Pd7Sn4Pb4 (Pm)

Pd7Sn4Pb4 was built from Pd7Sn8 (P2/m; itself a constructed crystal) by replacing 50% of the Sn by Pb in an ordered pattern.

How was it computed?
We optimised the atoms and lattice with plane-wave r2SCAN in VASP, keeping the symmetry. For comparison we relaxed it with PBEsol (VASP) and the machine-learned potential PET-MAD-S 1.6.

Computing times, on virtual CPUs of a shared Intel Xeon server
Method | k-points | One run
r2SCAN (VASP) | 6×8×3 | 3.4 min on 16 CPUs
PBEsol (VASP) | 6×8×3 | 2.8 min on 8 CPUs
PET-MAD-S 1.6 | n/a | under 1 s on 1 CPU
One run is the wall time to compute the 15-atom cell from scratch, at fixed geometry with those k-points, plus any analysis of its bands, orbitals and charges, which differs between methods.

The density of states is a broadened average over interpolated bands, and can be 20% or more from the value at the Fermi level itself.

Where are the atoms?
The crystal is monoclinic (Pm). Its primitive cell in POSCAR format:
Pd7Sn4Pb4
1.0
5.7032 0 -0.0421
0 4.2432 0
-2.7652 0 13.2061
Pd Pb Sn
7 4 4
Direct
0.0266 0 0.0127
0.5122 0 0.0011
0.9757 0.5 0.4988
0.3879 0 0.2215
0.5821 0 0.7543
0.1261 0.5 0.2998
0.8701 0.5 0.7027
0.1402 0 0.819
0.86 0 0.1886
0.2575 0 0.4408
0.7297 0.5 0.9118
0.7567 0 0.5708
0.3074 0.5 0.084
0.3318 0.5 0.6654
0.6359 0.5 0.3286

What does the calculation predict?
Property | r2SCAN | PBEsol | PET-MAD-S 1.6
Formation energy (eV/atom) | −0.339 | −0.362 | −0.361
Volume per atom (Å³) | 21.27 | 20.67 | 21.30
Bulk modulus (GPa) | n/a | n/a | 81
Density of states within 0.4 eV of E_F (states/eV per atom) | 0.41 | 0.43 | n/a

It has no band gap in r2SCAN.

What is known of its stability?
At 0 K, PET-MAD-S 1.6 finds no imaginary vibration in a supercell of 60 atoms. Its r2SCAN energy of mixing from Pd7Sn8 and Pd7Pb8 in the P2/m structure is +16 meV/atom.